Relaxed structures from a DFT study of the reaction SiH2(g) + H* → SiH3* (insertion in a surface bond) at a surface Si atom on H-covered Si(001)-2×1, with one C atom just under the site

They can include metastable forms and reference structures, such as a clean host or a free molecule. Learned potentials proposed many of the starting structures, and made any amorphous part.

A slab (CH50Si112), relaxed in r2SCAN+rVV10 with the first 64 atoms held:
163
Lattice="15.3748 0 0 0 15.3748 0 0 0 25" pbc="T T F"
H 1.922 0.789 6
H 5.766 0.789 6
H 9.609 0.789 6
H 13.453 0.789 6
H 1.922 3.055 6
H 5.766 3.055 6
H 9.609 3.055 6
H 13.453 3.055 6
H 1.922 4.633 6
H 5.766 4.633 6
H 9.609 4.633 6
H 13.453 4.633 6
H 1.922 6.899 6
H 5.766 6.899 6
H 9.609 6.899 6
H 13.453 6.899 6
H 1.922 8.476 6
H 5.766 8.476 6
H 9.609 8.476 6
H 13.453 8.476 6
H 1.922 10.742 6
H 5.766 10.742 6
H 9.609 10.742 6
H 13.453 10.742 6
H 1.922 12.32 6
H 5.766 12.32 6
H 9.609 12.32 6
H 13.453 12.32 6
H 1.922 14.586 6
H 5.766 14.586 6
H 9.609 14.586 6
H 13.453 14.586 6
Si 1.922 1.922 6.968
Si 5.766 1.922 6.968
Si 9.609 1.922 6.968
Si 13.453 1.922 6.968
Si 1.922 5.766 6.968
Si 5.766 5.766 6.968
Si 9.609 5.766 6.968
Si 13.453 5.766 6.968
Si 1.922 9.609 6.968
Si 5.766 9.609 6.968
Si 9.609 9.609 6.968
Si 13.453 9.609 6.968
Si 1.922 13.453 6.968
Si 5.766 13.453 6.968
Si 9.609 13.453 6.968
Si 13.453 13.453 6.968
Si 0 1.922 8.327
Si 3.844 1.922 8.327
Si 7.687 1.922 8.327
Si 11.531 1.922 8.327
Si 0 5.766 8.327
Si 3.844 5.766 8.327
Si 7.687 5.766 8.327
Si 11.531 5.766 8.327
Si 0 9.609 8.327
Si 3.844 9.609 8.327
Si 7.687 9.609 8.327
Si 11.531 9.609 8.327
Si 0 13.453 8.327
Si 3.844 13.453 8.327
Si 7.687 13.453 8.327
Si 11.531 13.453 8.327
Si 11.559 -0.001 9.689
Si 15.327 0.002 9.691
Si 7.657 3.835 9.665
Si 15.359 3.847 9.688
Si 3.902 3.857 9.695
Si 11.563 3.854 9.691
Si 3.902 7.674 9.695
Si 7.656 7.696 9.664
Si 11.563 7.677 9.692
Si 15.359 7.684 9.688
Si 3.864 11.534 9.678
Si 7.647 11.534 9.677
Si 11.559 11.532 9.688
Si 15.328 11.53 9.69
Si 3.862 15.372 9.677
Si 7.647 15.372 9.677
Si 1.911 0.001 10.958
Si 1.947 3.853 10.964
Si 9.59 3.857 10.95
Si 1.947 7.679 10.964
Si 9.589 7.675 10.951
Si 1.912 11.531 10.957
Si 9.597 11.541 10.952
Si 9.597 15.365 10.954
Si 13.438 0.009 11.149
Si 13.462 3.842 11.12
Si 5.809 3.869 11.141
Si 5.809 7.661 11.141
Si 13.463 7.689 11.12
Si 5.754 11.54 11.107
Si 13.438 11.525 11.146
Si 5.752 15.363 11.105
Si 9.585 1.923 12.243
Si 9.584 9.609 12.242
Si 1.916 1.925 12.272
Si 2.04 5.766 12.295
Si 9.446 5.767 12.295
Si 1.916 9.608 12.269
Si 1.907 13.453 12.273
Si 9.59 13.452 12.284
Si 5.742 1.912 12.478
Si 13.477 5.765 12.506
Si 5.746 9.614 12.483
Si 13.431 9.591 12.549
Si 5.753 13.452 12.519
Si 13.431 13.453 12.547
Si 13.431 1.944 12.554
Si 6.101 5.765 12.594
C 7.896 5.757 13.491
Si 7.75 2.012 13.703
Si 0.168 5.765 13.749
Si 11.389 5.767 13.685
Si 7.756 9.503 13.708
Si 3.737 9.612 13.75
Si 0.111 1.937 13.778
Si 3.738 1.921 13.751
Si 11.364 1.957 13.773
Si 3.926 5.769 13.788
Si 0.109 9.598 13.773
Si 11.366 9.58 13.767
Si 7.772 13.448 13.777
Si 0.099 13.453 13.775
Si 3.724 13.453 13.759
Si 11.391 13.453 13.79
Si 8.257 4.177 14.599
Si 8.258 7.333 14.629
Si 10.653 3.92 14.905
Si 10.657 7.621 14.896
Si 0.718 0.005 14.987
Si 3.128 0.003 14.978
Si 10.769 0.024 14.986
Si 8.361 0.069 14.972
Si 0.775 3.857 14.984
Si 3.191 3.855 14.977
Si 0.765 7.677 14.978
Si 3.177 7.681 14.976
Si 0.719 11.526 14.986
Si 3.128 11.528 14.978
Si 8.361 11.451 14.974
Si 10.769 11.507 14.986
H 7.589 4.37 15.921
H 11.025 7.6 16.343
H 0.191 0.006 16.384
H 3.667 0.003 16.37
H 11.288 0.035 16.386
H 7.826 0.064 16.366
H 3.709 3.803 16.377
H 0.255 3.872 16.383
H 11.017 3.942 16.352
H 0.245 7.663 16.377
H 3.676 7.743 16.381
H 0.191 11.522 16.383
H 3.669 11.525 16.37
H 7.827 11.463 16.368
H 11.29 11.493 16.386
H 5.928 6.596 16.688
Si 7.307 7.151 16.764
H 7.241 8.527 17.329
H 8.111 6.302 17.68

A slab (CH50Si112), relaxed in r2SCAN+rVV10 with the first 64 atoms held:
163
Lattice="15.3748 0 0 0 15.3748 0 0 0 25" pbc="T T F"
H 1.922 0.789 6
H 5.766 0.789 6
H 9.609 0.789 6
H 13.453 0.789 6
H 1.922 3.055 6
H 5.766 3.055 6
H 9.609 3.055 6
H 13.453 3.055 6
H 1.922 4.633 6
H 5.766 4.633 6
H 9.609 4.633 6
H 13.453 4.633 6
H 1.922 6.899 6
H 5.766 6.899 6
H 9.609 6.899 6
H 13.453 6.899 6
H 1.922 8.476 6
H 5.766 8.476 6
H 9.609 8.476 6
H 13.453 8.476 6
H 1.922 10.742 6
H 5.766 10.742 6
H 9.609 10.742 6
H 13.453 10.742 6
H 1.922 12.32 6
H 5.766 12.32 6
H 9.609 12.32 6
H 13.453 12.32 6
H 1.922 14.586 6
H 5.766 14.586 6
H 9.609 14.586 6
H 13.453 14.586 6
Si 1.922 1.922 6.968
Si 5.766 1.922 6.968
Si 9.609 1.922 6.968
Si 13.453 1.922 6.968
Si 1.922 5.766 6.968
Si 5.766 5.766 6.968
Si 9.609 5.766 6.968
Si 13.453 5.766 6.968
Si 1.922 9.609 6.968
Si 5.766 9.609 6.968
Si 9.609 9.609 6.968
Si 13.453 9.609 6.968
Si 1.922 13.453 6.968
Si 5.766 13.453 6.968
Si 9.609 13.453 6.968
Si 13.453 13.453 6.968
Si 0 1.922 8.327
Si 3.844 1.922 8.327
Si 7.687 1.922 8.327
Si 11.531 1.922 8.327
Si 0 5.766 8.327
Si 3.844 5.766 8.327
Si 7.687 5.766 8.327
Si 11.531 5.766 8.327
Si 0 9.609 8.327
Si 3.844 9.609 8.327
Si 7.687 9.609 8.327
Si 11.531 9.609 8.327
Si 0 13.453 8.327
Si 3.844 13.453 8.327
Si 7.687 13.453 8.327
Si 11.531 13.453 8.327
Si 11.558 0 9.689
Si 15.327 0.002 9.691
Si 7.657 3.835 9.665
Si 15.359 3.847 9.688
Si 3.902 3.856 9.694
Si 11.563 3.854 9.692
Si 3.903 7.675 9.694
Si 7.657 7.696 9.664
Si 11.565 7.676 9.69
Si 15.36 7.685 9.688
Si 3.863 11.534 9.678
Si 7.647 11.534 9.678
Si 11.558 11.531 9.689
Si 15.327 11.53 9.691
Si 3.863 15.372 9.678
Si 7.646 15.372 9.678
Si 9.592 7.672 10.947
Si 1.911 0.001 10.957
Si 1.947 3.852 10.963
Si 9.59 3.856 10.951
Si 1.948 7.68 10.963
Si 1.911 11.53 10.958
Si 9.596 11.539 10.955
Si 9.596 15.368 10.954
Si 13.437 0.01 11.147
Si 13.463 3.842 11.121
Si 5.81 3.869 11.14
Si 5.81 7.662 11.14
Si 13.463 7.688 11.119
Si 5.752 11.542 11.106
Si 13.437 11.522 11.148
Si 5.753 15.364 11.107
Si 9.583 1.925 12.247
Si 9.586 9.603 12.241
Si 1.916 1.924 12.271
Si 2.04 5.766 12.292
Si 9.448 5.766 12.294
Si 1.917 9.607 12.272
Si 1.906 13.453 12.273
Si 9.588 13.455 12.283
Si 5.744 1.914 12.481
Si 13.48 5.766 12.507
Si 5.744 9.618 12.481
Si 5.751 13.452 12.521
Si 13.43 13.454 12.545
Si 13.43 1.943 12.554
Si 6.103 5.766 12.59
Si 13.431 9.586 12.552
C 7.897 5.766 13.491
Si 7.75 2.023 13.711
Si 11.392 5.766 13.685
Si 7.755 9.508 13.701
Si 0.111 1.936 13.777
Si 3.738 1.92 13.75
Si 11.363 1.957 13.774
Si 0.172 5.766 13.751
Si 3.927 5.766 13.781
Si 0.11 9.594 13.775
Si 3.738 9.613 13.754
Si 11.364 9.571 13.77
Si 0.096 13.454 13.773
Si 3.722 13.453 13.761
Si 7.773 13.453 13.776
Si 11.39 13.456 13.787
Si 8.258 4.192 14.612
Si 8.257 7.342 14.612
Si 10.655 3.92 14.904
Si 10.654 7.611 14.905
Si 0.717 0.005 14.986
Si 3.127 0.003 14.979
Si 10.767 0.025 14.987
Si 8.359 0.074 14.975
Si 0.775 3.856 14.983
Si 3.191 3.855 14.974
Si 0.775 7.676 14.983
Si 3.191 7.677 14.976
Si 0.711 11.526 14.983
Si 3.119 11.529 14.979
Si 8.36 11.454 14.976
Si 10.767 11.506 14.976
H 7.6 4.398 15.936
H 7.599 7.137 15.936
H 0.189 0.006 16.383
H 3.666 0.004 16.371
H 11.289 0.034 16.387
H 7.826 0.068 16.37
H 3.709 3.804 16.374
H 0.255 3.871 16.382
H 11.025 3.941 16.351
H 11.025 7.592 16.351
H 0.254 7.66 16.382
H 3.709 7.727 16.376
H 0.184 11.525 16.38
H 3.643 11.532 16.376
H 11.283 11.495 16.378
H 6.097 11.31 17.204
Si 7.579 11.412 17.178
H 8.149 10.232 17.881
H 7.988 12.644 17.901

A slab (CH50Si112), relaxed in r2SCAN+rVV10 with the first 64 atoms held:
163
Lattice="15.3748 0 0 0 15.3748 0 0 0 25" pbc="T T F"
H 1.922 0.789 6
H 5.766 0.789 6
H 9.609 0.789 6
H 13.453 0.789 6
H 1.922 3.055 6
H 5.766 3.055 6
H 9.609 3.055 6
H 13.453 3.055 6
H 1.922 4.633 6
H 5.766 4.633 6
H 9.609 4.633 6
H 13.453 4.633 6
H 1.922 6.899 6
H 5.766 6.899 6
H 9.609 6.899 6
H 13.453 6.899 6
H 1.922 8.476 6
H 5.766 8.476 6
H 9.609 8.476 6
H 13.453 8.476 6
H 1.922 10.742 6
H 5.766 10.742 6
H 9.609 10.742 6
H 13.453 10.742 6
H 1.922 12.32 6
H 5.766 12.32 6
H 9.609 12.32 6
H 13.453 12.32 6
H 1.922 14.586 6
H 5.766 14.586 6
H 9.609 14.586 6
H 13.453 14.586 6
Si 1.922 1.922 6.968
Si 5.766 1.922 6.968
Si 9.609 1.922 6.968
Si 13.453 1.922 6.968
Si 1.922 5.766 6.968
Si 5.766 5.766 6.968
Si 9.609 5.766 6.968
Si 13.453 5.766 6.968
Si 1.922 9.609 6.968
Si 5.766 9.609 6.968
Si 9.609 9.609 6.968
Si 13.453 9.609 6.968
Si 1.922 13.453 6.968
Si 5.766 13.453 6.968
Si 9.609 13.453 6.968
Si 13.453 13.453 6.968
Si 0 1.922 8.327
Si 3.844 1.922 8.327
Si 7.687 1.922 8.327
Si 11.531 1.922 8.327
Si 0 5.766 8.327
Si 3.844 5.766 8.327
Si 7.687 5.766 8.327
Si 11.531 5.766 8.327
Si 0 9.609 8.327
Si 3.844 9.609 8.327
Si 7.687 9.609 8.327
Si 11.531 9.609 8.327
Si 0 13.453 8.327
Si 3.844 13.453 8.327
Si 7.687 13.453 8.327
Si 11.531 13.453 8.327
Si 11.559 -0.001 9.689
Si 15.327 0.002 9.691
Si 7.657 3.835 9.665
Si 15.359 3.847 9.688
Si 3.902 3.857 9.695
Si 11.563 3.854 9.691
Si 3.902 7.674 9.695
Si 7.656 7.696 9.665
Si 11.563 7.677 9.692
Si 15.359 7.684 9.688
Si 3.864 11.534 9.678
Si 7.647 11.534 9.677
Si 11.559 11.532 9.688
Si 15.328 11.53 9.69
Si 3.862 15.372 9.677
Si 7.647 15.372 9.677
Si 1.911 0.002 10.958
Si 1.947 3.853 10.964
Si 9.591 3.857 10.95
Si 1.947 7.68 10.964
Si 9.589 7.675 10.951
Si 1.912 11.531 10.957
Si 9.597 11.54 10.952
Si 9.597 15.365 10.953
Si 13.438 0.009 11.148
Si 13.462 3.842 11.12
Si 5.809 3.869 11.141
Si 5.81 7.661 11.141
Si 13.462 7.689 11.12
Si 5.754 11.539 11.108
Si 13.438 11.524 11.146
Si 5.752 15.363 11.105
Si 9.585 1.923 12.243
Si 9.584 9.609 12.242
Si 1.916 1.925 12.272
Si 2.04 5.767 12.294
Si 9.446 5.767 12.295
Si 1.916 9.608 12.27
Si 1.907 13.453 12.272
Si 9.59 13.452 12.284
Si 5.743 1.912 12.479
Si 13.477 5.765 12.506
Si 5.746 9.614 12.484
Si 13.431 9.59 12.549
Si 5.753 13.452 12.519
Si 13.432 13.453 12.546
Si 13.431 1.944 12.554
Si 6.101 5.765 12.593
C 7.897 5.757 13.491
Si 7.751 2.012 13.703
Si 0.168 5.765 13.75
Si 11.389 5.767 13.685
Si 7.757 9.502 13.708
Si 0.111 1.937 13.778
Si 3.738 1.921 13.751
Si 11.365 1.956 13.772
Si 3.925 5.769 13.788
Si 0.109 9.598 13.773
Si 3.737 9.612 13.751
Si 11.366 9.579 13.768
Si 7.773 13.448 13.777
Si 0.099 13.454 13.774
Si 3.724 13.453 13.759
Si 11.391 13.453 13.789
Si 8.259 4.177 14.6
Si 8.255 7.333 14.63
Si 10.654 3.919 14.904
Si 10.654 7.619 14.898
Si 0.718 0.005 14.986
Si 3.127 0.004 14.978
Si 10.77 0.024 14.985
Si 8.362 0.069 14.972
Si 0.775 3.857 14.984
Si 3.191 3.856 14.978
Si 0.765 7.678 14.978
Si 3.178 7.681 14.976
Si 0.718 11.527 14.986
Si 3.127 11.529 14.979
Si 8.361 11.452 14.974
Si 10.769 11.507 14.985
H 7.594 4.369 15.923
H 11.022 7.599 16.346
H 0.191 0.006 16.383
H 3.667 0.003 16.371
H 11.29 0.035 16.385
H 7.828 0.064 16.367
H 3.709 3.803 16.378
H 0.253 3.872 16.383
H 11.018 3.94 16.352
H 0.244 7.663 16.378
H 3.674 7.743 16.382
H 0.189 11.524 16.382
H 3.666 11.53 16.371
H 7.828 11.464 16.368
H 11.292 11.495 16.384
H 5.937 6.47 16.643
Si 7.265 7.131 16.749
H 7.075 8.502 17.293
H 8.106 6.36 17.7
